Relaxed structures from a DFT study of these cases:
- an O vacancy with added N near the interface of amorphous SiO2 on amorphous InGaZnO4 (model 2)
- an O vacancy near the interface of amorphous SiO2 on amorphous InGaZnO4 (model 2)

They can include metastable forms and reference structures, such as a clean host or a free molecule. Learned potentials proposed many of the starting structures, and made any amorphous part.

A periodic cell (Ga20In20NO149Si35Zn20, charge +3, net moment 2 μB), relaxed in r2SCAN:
245
Lattice="11 0 0 0 11 0 0 0 26.7144" pbc="T T T"
In 10.987 8.969 0.001
In 8.409 5.77 0.096
O 3.517 9.04 0.097
Zn 9.017 1.084 0.187
O 6.996 1.429 0.165
Zn 10.717 3.457 0.567
O 7.237 3.934 0.577
O 6.721 6.905 0.74
Zn 5.858 0.152 0.938
O 6.74 9.452 0.934
Ga 2.53 10.463 1.049
O 9.726 10.467 0.976
Zn 2.69 7.54 1.182
O 9.734 7.715 1.235
Zn 2.353 2.504 1.636
O 3.931 6.229 1.735
O 1.484 9.097 1.817
O 4.199 10.998 1.801
O 9.574 2.364 1.853
O 1.012 4.034 1.986
O 1.572 0.801 2.1
O 9.077 5.272 2.115
In 8.477 9.122 2.206
Zn 10.721 6.448 2.262
Zn 10.524 0.627 2.396
In 7.859 3.369 2.575
In 5.718 6.629 2.568
O 3.489 3.257 2.943
O 1.421 6.734 3.027
In 2.799 5.17 3.175
O 6.548 1.921 3.347
O 7.438 7.593 3.467
Ga 4.486 10.204 3.458
O 8.871 10.71 3.516
O 6.719 5.019 3.627
Ga 1.611 8.488 3.63
In 10.988 3.443 3.675
Ga 8.473 5.934 3.816
O 3.493 8.702 3.857
O 6.247 10.08 3.887
Zn 4.748 2.303 3.973
Zn 1.843 0.635 4.091
O 0.172 1.529 4.33
Ga 7.312 0.558 4.356
O 9.134 3.979 4.403
O 3.731 0.562 4.495
O 4.358 6.184 4.48
O 9.981 6.722 4.489
O 0.832 9.867 4.605
Zn 10.018 0.013 5.115
O 1.49 4.478 5.103
Zn 6.804 8.586 5.164
Ga 5.689 5.078 5.279
O 8.525 1.235 5.621
O 4.538 3.552 5.607
Ga 3.668 7.611 5.565
O 1.738 7.665 5.664
In 0.228 6.129 6.012
O 6.572 6.678 6.129
O 6.043 0.854 6.23
Ga 2.743 3.553 6.187
O 4.947 8.894 6.226
O 8.186 9.515 6.194
O 7.017 4.159 6.347
In 8.999 3.108 6.374
Ga 0.97 9.339 6.452
In 4.181 10.993 6.507
O 2.506 1.729 6.633
O 10.888 10.861 6.894
Zn 6.033 2.623 7.006
O 9.493 5.146 7.113
Zn 7.705 0.277 7.249
Ga 7.715 5.716 7.229
O 3.922 6.527 7.19
O 2.535 9.861 7.282
Ga 0.835 1.307 7.431
O 10.808 2.825 7.505
Zn 5.528 7.575 7.636
O 10.757 8.328 7.606
Ga 8.933 8.779 7.654
O 2.742 4.041 7.972
O 7.929 2.142 8.108
O 0.897 5.996 8.109
O 8.13 7.277 8.345
Ga 2.745 5.875 8.408
Zn 10.839 4.423 8.607
O 4.441 0.327 8.721
Zn 3.208 2.207 8.708
O 5.245 2.927 8.754
O 8.121 9.996 8.898
O 6.899 5.29 8.971
In 3.424 9.54 9.094
O 1.567 1.097 9.162
Ga 0.466 7.636 9.236
Ga 5.358 4.556 9.511
O 2.371 7.584 9.537
O 5.089 8.176 9.458
Ga 8.564 2.575 9.742
Ga 8.485 6.075 9.818
O 9.275 4.3 10.105
O 3.775 5.412 10.122
Zn 9.571 10.545 10.101
O 9.925 1.427 10.207
O 10.221 6.739 10.244
In 5.397 1.43 10.297
Ga 0.642 2.01 10.433
In 6.805 8.923 10.459
O 0.063 9.264 10.463
O 0.991 3.856 10.607
O 3.601 2.449 10.733
O 7.354 2.071 11.09
Ga 3.764 7.443 11.059
Ga 2.814 4.025 11.185
O 7.764 7.069 11.216
O 3.232 9.441 11.211
O 5.831 10.701 11.399
N 5.853 4.313 11.502
O 8.477 9.729 11.622
Zn 10.594 4.904 11.668
In 1.398 10.23 11.739
O 1.061 1.244 12.058
O 5.375 8.038 12.148
In 9.694 8.029 12.081
O 5.342 5.07 12.351
O 2.915 6.753 12.538
In 7.465 0.332 12.63
Zn 7.358 3.335 12.658
O 10.666 6.386 12.854
O 2.59 4.003 12.996
In 4.51 9.796 12.964
In 6.843 6.688 13.069
O 8.119 4.925 13.418
O 0.565 9.034 13.38
O 6.289 2.048 13.522
O 10.367 3.692 13.478
Zn 1.251 7.077 13.526
O 9.108 0.831 13.683
In 1.088 2.524 13.659
O 2.643 10.472 13.702
O 8.365 7.821 13.907
In 3.555 5.437 14.145
O 5.852 10.71 14.242
Si 9.27 4.359 14.506
Si 1.329 9.976 14.524
O 5.427 6.402 14.588
O 0.351 0.238 14.825
Si 5.763 1.248 14.838
Si 9.701 0.222 15.036
O 4.267 1.727 15.218
O 2.22 6.679 15.24
O 8.367 3.273 15.303
O 1.855 2.943 15.416
Si 8.344 8.363 15.444
O 9.103 9.772 15.381
O 9.903 5.275 15.688
O 4.15 8.401 15.701
Si 5.448 7.432 15.877
O 6.76 8.347 15.86
O 1.627 9.162 15.863
O 6.768 1.398 16.093
Si 3.28 2.702 16.061
O 4.051 4.224 16.093
Si 2.643 7.944 16.193
O 9.432 1.135 16.326
Si 8.177 2.136 16.445
O 9.076 7.498 16.567
Si 9.508 6.039 17.098
O 5.239 6.434 17.121
O 3.062 2.133 17.524
Si 4.773 4.915 17.452
O 2.666 7.667 17.747
O 6.037 4.028 17.845
O 8.216 2.7 17.941
O 8.288 5.317 17.874
O 10.696 6.242 18.164
O 0.748 0.86 18.348
Si 7.522 4.038 18.515
O 3.693 4.915 18.623
Si 2.003 1.87 18.715
O 1.37 3.257 19.238
O 9.936 9.826 19.221
Si 2.662 7.997 19.342
Si 10.883 0.133 19.536
O 3.095 9.519 19.609
Si 10.927 6.612 19.748
O 2.962 1.172 19.815
O 1.197 7.599 19.862
O 7.481 3.993 20.12
O 3.715 7.063 20.105
Si 3.832 5.462 20.163
O 9.913 1.194 20.307
O 9.72 7.479 20.403
O 0.151 5.206 20.534
Si 2.616 10.766 20.533
Si 9.323 9.045 20.561
O 1.015 10.668 20.611
Si 1.265 4.027 20.661
O 5.286 5.179 20.714
O 7.726 9.092 20.898
O 2.68 4.739 21.014
Si 6.545 4.453 21.376
Si 9.384 0.635 21.748
O 7.764 0.568 21.842
O 0.998 2.891 21.782
O 9.847 10.033 21.791
O 3.231 10.799 21.996
O 5.967 3.207 22.237
O 5.638 9.896 22.234
Si 7.234 10.039 22.154
O 7.315 5.506 22.293
O 10.018 1.553 22.911
Si 4.453 10.661 23.015
Si 0.452 2.268 23.16
O 9.588 4.974 23.428
O 8.825 7.415 23.377
O 5.051 1.071 23.526
Si 8.252 5.902 23.542
Si 5.407 2.633 23.624
O 7.826 9.748 23.648
O 1.355 1.195 24.004
O 4.012 3.336 24.16
O 0.457 3.456 24.248
O 0.923 5.983 24.284
O 3.879 9.872 24.298
Si 8.85 8.704 24.353
Si 10.76 4.872 24.503
O 6.537 2.895 24.774
O 3.205 7.315 24.792
O 10.292 9.216 24.808
O 7.549 5.688 24.956
Si 3.992 8.638 25.315
Si 2.058 6.328 25.377
O 5.57 8.3 25.433
Si 1.189 1.226 25.621
Si 3.483 3.48 25.678
O 8.148 8.27 25.788
O 2.765 4.914 25.896
O 10.23 4.885 26.067
O 10.773 1.777 26.206
O 2.383 2.316 26.225
O 1.507 10.761 26.235
Si 6.383 2.9 26.382
Si 6.721 8.247 26.528
O 1.307 7.094 26.603
O 4.764 3.125 26.662

A periodic cell (Ga20In20NO149Si35Zn20, charge +2, net moment 1 μB), relaxed in r2SCAN:
245
Lattice="11 0 0 0 11 0 0 0 26.7144" pbc="T T T"
In 10.985 8.972 0.019
In 8.412 5.775 0.108
O 3.507 9.035 0.097
Zn 9.02 1.091 0.203
O 6.993 1.431 0.159
Zn 10.713 3.461 0.579
O 7.234 3.937 0.572
O 6.717 6.909 0.744
O 6.745 9.46 0.936
Zn 5.866 0.164 0.961
O 9.729 10.471 0.986
Ga 2.528 10.464 1.055
Zn 2.672 7.534 1.194
O 9.723 7.719 1.248
Zn 2.348 2.503 1.652
O 3.933 6.227 1.722
O 9.554 2.36 1.832
O 1.473 9.104 1.817
O 4.201 10.992 1.798
O 1.008 4.022 1.992
O 1.58 0.8 2.106
O 9.069 5.269 2.113
In 8.47 9.131 2.224
Zn 10.695 6.473 2.321
Zn 10.521 0.638 2.415
In 7.852 3.365 2.576
In 5.71 6.633 2.576
O 3.505 3.268 2.928
O 1.438 6.749 2.991
In 2.801 5.175 3.175
O 6.541 1.911 3.335
O 7.437 7.589 3.475
Ga 4.489 10.206 3.459
O 8.863 10.722 3.521
O 6.707 5.015 3.623
Ga 1.61 8.495 3.638
In 10.992 3.468 3.7
Ga 8.458 5.922 3.822
O 3.493 8.706 3.846
O 6.252 10.08 3.878
Zn 4.749 2.312 3.982
Zn 1.843 0.649 4.115
O 0.155 1.532 4.301
Ga 7.298 0.566 4.38
O 9.118 3.978 4.395
O 10.002 6.695 4.45
O 3.739 0.567 4.488
O 4.357 6.195 4.467
O 0.827 9.881 4.602
Zn 10.005 0.016 5.126
O 1.482 4.496 5.082
Zn 6.797 8.589 5.177
Ga 5.678 5.082 5.286
O 8.527 1.248 5.625
O 4.523 3.563 5.596
Ga 3.663 7.621 5.564
O 1.726 7.676 5.634
In 0.212 6.153 6.039
O 6.561 6.678 6.126
O 6.048 0.875 6.219
Ga 2.726 3.551 6.169
O 4.951 8.901 6.215
O 8.197 9.525 6.177
O 7.011 4.162 6.335
In 8.988 3.125 6.383
In 4.183 0.007 6.51
Ga 0.967 9.354 6.454
O 2.477 1.722 6.565
O 10.888 10.876 6.897
Zn 6.034 2.639 7.043
O 9.485 5.168 7.096
Ga 7.698 5.718 7.242
O 3.902 6.534 7.164
Zn 7.71 0.296 7.263
O 2.543 9.858 7.264
Ga 0.833 1.331 7.424
O 10.811 2.853 7.472
Zn 5.513 7.567 7.64
O 10.754 8.325 7.583
Ga 8.928 8.791 7.652
O 2.689 4.033 7.943
O 7.931 2.165 8.108
O 0.897 6.003 8.112
O 8.121 7.295 8.336
Ga 2.753 5.867 8.406
Zn 10.851 4.424 8.624
O 4.439 0.337 8.7
Zn 3.214 2.255 8.719
O 5.221 2.963 8.761
O 8.124 10.02 8.881
O 6.919 5.283 8.963
O 1.583 1.135 9.137
In 3.413 9.553 9.097
Ga 0.471 7.654 9.241
O 5.09 8.184 9.448
O 2.371 7.615 9.513
Ga 5.42 4.536 9.672
Ga 8.563 2.582 9.757
Ga 8.482 6.085 9.815
O 9.292 4.305 10.098
O 3.733 5.431 10.082
Zn 9.576 10.553 10.095
O 9.942 1.436 10.184
O 10.216 6.759 10.236
In 5.392 1.44 10.286
Ga 0.66 2.01 10.44
O 0.074 9.285 10.439
In 6.794 8.931 10.481
O 0.992 3.859 10.608
O 3.589 2.453 10.746
Ga 3.794 7.417 11.045
O 7.343 2.044 11.062
Ga 2.83 4.053 11.176
O 7.771 7.08 11.215
O 3.234 9.477 11.196
O 5.834 10.72 11.397
N 5.876 4.382 11.538
O 8.483 9.743 11.608
Zn 10.576 4.888 11.687
In 1.395 10.212 11.758
O 1.064 1.237 12.062
In 9.664 8.026 12.1
O 5.38 8.072 12.129
O 5.225 5.306 12.277
O 2.886 6.841 12.53
In 7.491 0.379 12.606
Zn 7.176 3.434 12.633
O 10.647 6.385 12.857
In 4.512 9.812 12.943
O 2.577 4.05 12.984
In 6.811 6.641 13.049
O 0.545 9.031 13.39
O 10.365 3.675 13.475
O 8.115 4.923 13.482
Zn 1.235 7.057 13.545
O 6.343 2.018 13.558
In 1.11 2.55 13.643
O 9.132 0.772 13.705
O 2.641 10.447 13.714
O 8.304 7.835 13.905
In 3.651 5.494 14.034
O 5.843 10.688 14.252
Si 9.262 4.315 14.518
Si 1.327 9.956 14.537
O 5.45 6.468 14.636
O 0.368 0.22 14.867
Si 5.778 1.217 14.852
Si 9.72 0.181 15.063
O 4.286 1.729 15.214
O 2.277 6.665 15.215
O 8.384 3.225 15.338
O 1.867 2.917 15.414
O 9.158 9.718 15.416
Si 8.339 8.342 15.452
O 9.938 5.205 15.707
O 4.162 8.427 15.789
Si 5.467 7.466 15.936
O 6.779 8.382 15.946
O 1.621 9.124 15.868
Si 3.301 2.713 16.048
O 6.764 1.355 16.126
O 4.075 4.226 16.089
Si 2.652 7.918 16.195
O 9.425 1.079 16.361
Si 8.177 2.088 16.467
O 9.073 7.431 16.539
Si 9.527 5.991 17.09
O 5.263 6.435 17.161
Si 4.788 4.909 17.444
O 3.079 2.142 17.517
O 2.627 7.616 17.751
O 6.047 4.017 17.852
O 8.321 5.272 17.894
O 8.207 2.652 17.968
O 10.707 6.233 18.166
O 0.76 0.853 18.339
Si 7.529 4.005 18.522
O 3.708 4.897 18.622
Si 2.019 1.864 18.698
O 1.377 3.243 19.236
O 9.944 9.818 19.219
Si 2.652 7.976 19.333
Si 10.893 0.127 19.524
O 3.09 9.501 19.588
Si 10.928 6.6 19.747
O 2.973 1.157 19.799
O 1.193 7.591 19.885
O 7.482 3.974 20.13
O 3.712 7.053 20.102
Si 3.84 5.452 20.154
O 9.924 1.186 20.301
O 9.719 7.469 20.402
O 0.155 5.193 20.535
Si 2.623 10.751 20.513
Si 9.332 9.037 20.556
O 1.023 10.661 20.602
Si 1.273 4.016 20.656
O 5.29 5.182 20.723
O 7.734 9.088 20.9
O 2.688 4.728 21.009
Si 6.545 4.445 21.378
Si 9.397 0.628 21.741
O 7.776 0.564 21.84
O 1.009 2.881 21.78
O 9.857 10.025 21.788
O 3.242 10.778 21.977
O 5.958 3.2 22.237
O 5.65 9.893 22.24
Si 7.246 10.036 22.155
O 7.315 5.493 22.303
O 10.029 1.547 22.905
Si 4.454 10.652 23.01
Si 0.46 2.264 23.159
O 9.591 4.971 23.429
O 8.822 7.41 23.381
O 5.039 1.067 23.52
Si 8.252 5.896 23.548
Si 5.398 2.629 23.624
O 7.839 9.748 23.65
O 1.362 1.194 24.006
O 4.006 3.334 24.16
O 0.462 3.456 24.24
O 0.925 5.981 24.279
O 3.876 9.864 24.29
Si 8.854 8.698 24.36
Si 10.763 4.87 24.504
O 6.531 2.891 24.77
O 3.211 7.311 24.788
O 10.297 9.201 24.817
O 7.555 5.683 24.964
Si 3.99 8.637 25.319
Si 2.058 6.332 25.374
O 5.571 8.309 25.438
Si 1.191 1.228 25.625
Si 3.479 3.482 25.68
O 8.145 8.267 25.79
O 2.763 4.916 25.893
O 10.232 4.883 26.064
O 10.774 1.782 26.201
O 2.382 2.319 26.225
O 1.51 10.765 26.236
Si 6.382 2.902 26.38
Si 6.721 8.252 26.535
O 1.305 7.103 26.591
O 4.764 3.129 26.659

A periodic cell (Ga20In20NO149Si35Zn20, net moment 1 μB), relaxed in r2SCAN:
245
Lattice="11 0 0 0 11 0 0 0 26.7144" pbc="T T T"
In 8.412 5.813 0.135
O 3.49 9.04 0.126
In 10.978 9.002 0.052
Zn 9.015 1.127 0.233
O 6.98 1.458 0.15
Zn 10.703 3.49 0.621
O 7.227 3.97 0.57
O 6.699 6.933 0.755
O 6.759 9.499 0.93
Zn 5.88 0.208 1.009
O 9.729 10.504 0.996
Ga 2.519 10.497 1.09
Zn 2.645 7.543 1.234
O 9.699 7.746 1.256
Zn 2.335 2.526 1.725
O 3.929 6.229 1.714
O 4.202 0.019 1.793
O 9.514 2.378 1.798
O 1.432 9.143 1.812
O 0.993 4.034 2.027
O 1.59 0.824 2.145
O 9.056 5.299 2.126
In 8.465 9.18 2.255
Zn 10.529 0.691 2.447
Zn 10.668 6.532 2.383
In 7.856 3.407 2.593
In 5.691 6.654 2.603
O 3.53 3.311 2.942
O 1.451 6.801 2.956
In 2.8 5.211 3.202
O 6.549 1.948 3.33
O 7.436 7.62 3.47
Ga 4.508 10.233 3.462
O 8.881 10.781 3.528
Ga 1.614 8.546 3.645
O 6.701 5.044 3.651
In 0.009 3.557 3.793
O 3.508 8.72 3.759
O 6.29 10.145 3.832
Ga 8.446 5.949 3.857
Zn 4.771 2.36 4.023
Zn 1.859 0.758 4.228
O 0.117 1.583 4.269
Ga 7.316 0.627 4.402
O 9.093 4.022 4.412
O 10.018 6.718 4.436
O 3.79 0.602 4.478
O 4.374 6.225 4.463
O 0.86 9.954 4.608
O 1.498 4.578 5.085
Zn 10.004 0.053 5.152
Zn 6.814 8.641 5.15
Ga 5.676 5.112 5.333
Ga 3.668 7.654 5.538
O 4.519 3.598 5.619
O 1.752 7.729 5.585
O 8.54 1.309 5.653
In 0.188 6.259 6.115
O 6.594 6.72 6.124
O 4.955 8.961 6.087
O 8.232 9.567 6.119
Ga 2.714 3.571 6.155
O 6.063 0.972 6.272
O 2.355 1.738 6.349
In 8.976 3.201 6.429
O 6.988 4.211 6.409
In 4.205 0.076 6.511
Ga 1.011 9.417 6.451
O 10.894 10.905 6.917
O 9.488 5.238 7.108
O 3.927 6.567 7.139
Zn 6.045 2.712 7.238
Zn 7.729 0.368 7.288
Ga 7.702 5.779 7.299
O 2.595 9.89 7.258
Ga 0.827 1.396 7.405
O 10.825 2.928 7.448
Zn 5.531 7.664 7.549
O 10.797 8.295 7.473
Ga 8.983 8.844 7.593
O 2.705 4.029 7.933
O 7.943 2.246 8.16
O 0.962 6.043 8.154
O 8.196 7.364 8.338
Ga 2.832 5.867 8.429
O 4.412 0.509 8.689
Zn 0.021 4.407 8.709
Zn 3.252 2.359 8.834
O 8.224 10.103 8.811
O 5.268 3.132 8.975
O 1.61 1.236 9.082
O 7.032 5.326 9.052
In 3.477 9.645 9.113
Ga 0.549 7.748 9.219
O 5.246 8.451 9.232
O 2.466 7.65 9.509
Ga 8.598 2.675 9.806
Ga 8.629 6.16 9.813
Ga 5.549 4.712 9.917
Zn 9.699 10.598 10.007
O 9.389 4.378 10.136
O 3.758 5.49 10.123
O 0.305 9.483 10.124
O 9.971 1.506 10.186
O 10.295 6.948 10.288
In 5.388 1.488 10.367
In 6.896 8.969 10.371
Ga 0.717 2.031 10.457
O 1.054 3.875 10.582
O 3.515 2.356 10.847
O 7.365 2.127 11.111
Ga 3.642 7.373 11.079
O 7.816 7.143 11.173
O 3.252 9.498 11.195
Ga 2.95 4.015 11.396
O 5.904 10.7 11.382
O 8.611 9.776 11.543
In 1.393 10.192 11.73
N 5.841 4.766 11.804
Zn 10.671 4.776 11.787
O 5.281 7.952 11.985
O 1.012 1.195 12.078
In 9.59 7.981 12.193
In 7.57 0.401 12.528
O 4.569 4.404 12.469
O 2.798 6.846 12.605
Zn 7.012 3.463 12.675
O 10.524 6.288 12.929
In 6.696 6.482 12.856
In 4.532 9.735 12.89
O 2.126 4.123 13.062
O 0.469 8.968 13.322
O 10.25 3.549 13.51
O 6.349 1.925 13.567
O 8.034 4.862 13.631
Zn 1.138 6.921 13.566
In 0.983 2.441 13.711
O 2.597 10.342 13.715
O 9.091 0.714 13.797
O 8.129 7.768 13.844
In 3.529 5.386 14.057
O 5.798 10.578 14.258
O 5.38 6.385 14.523
Si 1.269 9.852 14.497
Si 9.194 4.213 14.575
Si 5.762 1.102 14.835
O 0.31 0.097 14.909
Si 9.668 0.049 15.116
O 4.274 1.628 15.214
O 2.174 6.518 15.28
O 8.375 3.111 15.445
Si 8.22 8.227 15.395
O 9.107 9.568 15.401
O 1.823 2.701 15.479
O 4.077 8.309 15.726
O 9.95 5.07 15.758
Si 5.394 7.36 15.828
O 1.526 8.989 15.822
O 6.679 8.309 15.927
O 6.719 1.229 16.141
Si 3.283 2.583 16.056
O 4.021 4.111 16.098
Si 2.58 7.814 16.172
O 9.357 0.901 16.45
Si 8.128 1.944 16.519
O 8.93 7.274 16.472
Si 9.482 5.898 17.082
O 5.216 6.331 17.068
Si 4.753 4.822 17.416
O 3.12 2.057 17.56
O 2.596 7.597 17.749
O 6.014 3.949 17.864
O 8.332 5.138 17.934
O 8.12 2.504 18.032
O 10.643 6.257 18.157
O 0.765 0.815 18.362
Si 7.492 3.898 18.538
O 3.698 4.862 18.621
Si 2.027 1.824 18.715
O 1.381 3.213 19.23
O 9.924 9.797 19.241
Si 2.626 7.955 19.321
Si 10.884 0.099 19.54
O 3.067 9.479 19.594
Si 10.896 6.589 19.735
O 2.95 1.134 19.857
O 1.167 7.573 19.882
Si 3.83 5.436 20.14
O 3.689 7.034 20.089
O 7.439 3.91 20.151
O 9.925 1.169 20.313
O 9.702 7.454 20.429
O 0.141 5.17 20.502
Si 2.603 10.714 20.539
Si 1.264 3.999 20.642
Si 9.315 9.022 20.583
O 1.003 10.62 20.624
O 5.28 5.191 20.727
O 7.718 9.083 20.93
O 2.675 4.715 21
Si 6.522 4.431 21.388
O 7.772 0.565 21.85
Si 9.394 0.623 21.757
O 0.994 2.873 21.773
O 9.843 10.017 21.808
O 3.223 10.72 22.001
O 5.908 3.203 22.247
Si 7.241 10.041 22.184
O 7.311 5.47 22.308
O 5.645 9.904 22.274
O 10.027 1.548 22.913
Si 4.436 10.651 23.04
Si 0.457 2.274 23.169
O 9.597 4.999 23.426
O 8.784 7.423 23.374
O 4.997 1.083 23.521
Si 5.362 2.643 23.644
Si 8.243 5.898 23.556
O 7.842 9.767 23.673
O 1.362 1.215 24.018
O 3.977 3.355 24.177
O 0.46 3.482 24.225
O 0.924 6.002 24.283
O 3.866 9.881 24.328
Si 8.847 8.696 24.377
Si 10.761 4.892 24.515
O 6.507 2.908 24.771
O 3.209 7.331 24.796
O 10.296 9.179 24.828
O 7.561 5.682 24.975
Si 2.049 6.36 25.389
Si 3.98 8.65 25.358
O 5.564 8.332 25.454
Si 1.192 1.258 25.646
Si 3.464 3.508 25.706
O 8.131 8.26 25.794
O 2.75 4.944 25.903
O 10.226 4.898 26.067
O 10.772 1.819 26.195
O 2.376 2.348 26.237
O 1.516 10.797 26.25
Si 6.376 2.932 26.39
O 1.294 7.133 26.593
Si 6.713 8.277 26.558
O 4.759 3.165 26.665

A periodic cell (Ga20In20NO149Si35Zn20, charge -1), relaxed in r2SCAN:
245
Lattice="11 0 0 0 11 0 0 0 26.7144" pbc="T T T"
O 7.003 1.475 0.141
In 8.418 5.822 0.118
O 3.515 9.039 0.149
In 10.99 9.034 0.065
Zn 9.038 1.163 0.233
Zn 10.736 3.522 0.646
O 7.252 3.983 0.552
O 6.699 6.934 0.732
O 6.808 9.518 0.894
Zn 5.933 0.228 1.041
O 9.746 10.543 0.993
Ga 2.544 10.513 1.096
Zn 2.66 7.551 1.251
O 9.713 7.798 1.276
O 3.949 6.216 1.679
O 4.233 0.04 1.771
O 9.536 2.4 1.78
Zn 2.373 2.532 1.762
O 1.43 9.172 1.804
O 1.626 0.836 2.145
O 1.029 4.045 2.056
O 9.088 5.324 2.104
In 8.481 9.239 2.274
Zn 10.691 6.567 2.37
Zn 10.56 0.725 2.458
In 7.904 3.429 2.594
In 5.715 6.636 2.576
O 1.484 6.824 2.926
O 3.582 3.323 2.957
In 2.832 5.223 3.195
O 6.599 1.977 3.317
O 7.468 7.627 3.428
Ga 4.567 10.233 3.432
O 6.749 5.05 3.627
Ga 1.621 8.581 3.636
O 8.941 10.824 3.551
O 3.532 8.729 3.666
O 6.372 10.186 3.711
In 0.071 3.606 3.857
Ga 8.483 5.968 3.852
Zn 4.826 2.37 4.047
O 0.167 1.621 4.236
Zn 1.916 0.806 4.261
O 3.854 0.594 4.449
Ga 7.351 0.677 4.445
O 9.14 4.062 4.415
O 4.443 6.238 4.397
O 10.058 6.747 4.41
O 0.911 10.004 4.613
O 1.574 4.624 5.086
Zn 6.878 8.678 5.067
Zn 10.085 0.116 5.179
Ga 5.737 5.133 5.321
Ga 3.706 7.69 5.432
O 1.788 7.768 5.516
O 4.564 3.64 5.628
O 8.635 1.355 5.672
O 5.025 8.983 5.921
O 6.152 1.01 6.113
In 0.202 6.344 6.123
O 6.695 6.722 6.057
O 8.268 9.583 6.071
O 2.42 1.773 6.25
Ga 2.776 3.601 6.182
O 7.027 4.22 6.4
In 4.29 0.057 6.47
In 9.027 3.249 6.474
Ga 1.079 9.455 6.465
O 0.023 10.967 6.937
O 3.987 6.628 6.99
O 9.524 5.302 7.088
Zn 6.069 2.713 7.231
Zn 7.781 0.395 7.287
O 10.957 2.992 7.316
Ga 7.743 5.809 7.32
O 2.687 9.847 7.257
Ga 0.976 1.451 7.413
Zn 5.61 7.701 7.406
O 10.814 8.306 7.399
Ga 9.001 8.819 7.538
O 2.681 4.16 7.945
O 1.095 6.162 8.078
O 7.948 2.262 8.158
Ga 3 6.048 8.403
O 8.158 7.412 8.383
O 4.826 0.17 8.463
Zn 0.565 4.333 8.583
O 8.328 10.103 8.748
O 5.251 3.026 8.965
O 7.157 5.2 9.013
O 1.807 1.49 9.065
O 5.384 8.373 9.101
In 3.621 9.511 9.115
Ga 0.591 7.716 9.221
Zn 3.224 2.876 9.321
O 2.529 7.65 9.598
Ga 8.588 2.554 9.849
O 4.128 5.676 9.847
O 10.001 1.391 9.933
Ga 5.652 4.61 9.932
Ga 8.691 5.916 9.911
O 0.455 9.445 10.031
Zn 9.827 10.481 9.97
In 7.109 8.715 10.143
In 5.362 1.106 10.198
O 10.301 6.842 10.195
Ga 0.658 2.023 10.412
O 0.864 3.839 10.442
O 9.092 4.188 10.613
O 3.499 10.524 10.917
O 7.374 1.833 11.127
O 3.871 2.252 11.071
Ga 3.627 6.955 11.244
O 7.848 6.967 11.194
O 6.115 10.355 11.177
O 8.766 9.575 11.464
In 1.581 10.132 11.675
N 5.858 4.479 11.812
Zn 10.762 4.652 11.854
O 5.263 7.713 11.909
O 0.85 1.113 11.96
In 9.617 7.814 12.251
O 2.74 8.406 12.334
In 7.582 0.077 12.412
Ga 4.542 3.243 12.426
O 2.773 5.804 12.4
Zn 7.379 3.349 12.467
In 4.51 9.6 12.575
In 6.603 6.239 12.779
O 10.784 6.272 12.871
Zn 1.444 7.128 13.181
O 0.304 9.081 13.274
O 5.838 2.278 13.494
O 3.114 3.31 13.569
O 10.659 3.447 13.602
O 8.282 4.568 13.641
In 1.316 2.033 13.728
O 8.071 7.437 13.811
O 2.248 10.808 13.768
O 8.692 0.648 13.938
O 5.715 10.734 13.91
In 3.327 5.212 14.291
Si 1.042 9.974 14.447
O 5.24 6.226 14.479
Si 9.485 4.016 14.6
Si 5.568 1.185 14.675
O 10.994 0.097 14.985
O 2.081 6.603 15.199
O 9.018 9.322 15.233
Si 9.389 10.883 15.156
Si 8.124 7.994 15.325
O 4.12 1.418 15.357
O 1.669 2.563 15.644
O 8.79 2.898 15.563
O 4.018 8.316 15.608
Si 5.268 7.286 15.72
O 1.476 9.09 15.725
O 10.075 5.041 15.756
O 6.574 8.208 15.779
O 6.612 1.407 15.892
Si 3.176 2.481 16.12
Si 2.501 7.904 16.069
O 3.927 4.025 16.175
Si 8.051 1.83 16.497
O 8.742 7.093 16.497
O 8.972 0.51 16.583
O 5.048 6.325 17.014
Si 9.507 5.799 17.067
Si 4.692 4.804 17.426
O 3.116 2.046 17.669
O 2.53 7.698 17.66
O 6.022 4.026 17.817
O 7.926 2.356 18.023
O 8.471 4.931 17.959
O 10.619 6.306 18.142
O 0.721 0.856 18.416
Si 7.464 3.813 18.519
O 3.694 4.825 18.677
Si 1.99 1.853 18.785
Si 2.594 8.002 19.238
O 1.356 3.259 19.269
O 9.872 9.832 19.27
Si 10.844 0.119 19.573
O 3.028 9.524 19.553
Si 10.876 6.629 19.716
O 1.156 7.603 19.843
O 2.871 1.171 19.969
O 3.675 7.079 19.99
O 7.355 3.868 20.13
Si 3.814 5.487 20.154
O 9.903 1.191 20.368
O 9.69 7.486 20.437
O 0.114 5.221 20.507
Si 9.288 9.045 20.609
O 0.957 10.593 20.645
Si 2.556 10.705 20.561
Si 1.243 4.061 20.669
O 5.258 5.274 20.782
O 2.645 4.802 21.03
O 7.694 9.105 20.965
Si 6.494 4.447 21.377
Si 9.386 0.638 21.812
O 0.973 2.935 21.802
O 9.818 10.028 21.847
O 7.763 0.584 21.923
O 3.189 10.633 22.017
O 5.867 3.236 22.246
Si 7.231 10.054 22.23
O 7.359 5.449 22.273
O 5.637 9.92 22.317
O 10.039 1.563 22.959
Si 4.405 10.656 23.054
Si 0.468 2.304 23.195
O 9.635 5.005 23.425
O 8.8 7.419 23.359
O 4.927 1.117 23.485
Si 8.269 5.887 23.535
Si 5.332 2.663 23.641
O 7.837 9.751 23.711
O 1.389 1.242 24.025
O 3.969 3.395 24.191
O 0.49 3.503 24.261
O 0.947 6.026 24.286
Si 8.866 8.68 24.379
O 3.867 9.914 24.371
Si 10.788 4.915 24.528
O 6.493 2.894 24.759
O 3.232 7.348 24.805
O 10.309 9.175 24.832
O 7.577 5.657 24.946
Si 2.065 6.386 25.401
O 5.587 8.355 25.445
Si 4 8.666 25.377
Si 1.22 1.281 25.658
Si 3.474 3.536 25.726
O 8.158 8.206 25.787
O 2.754 4.968 25.924
O 10.249 4.927 26.076
O 10.803 1.844 26.203
O 1.544 10.814 26.248
O 2.4 2.367 26.252
Si 6.391 2.944 26.383
Si 6.738 8.284 26.547
O 1.306 7.163 26.594
O 4.779 3.196 26.67
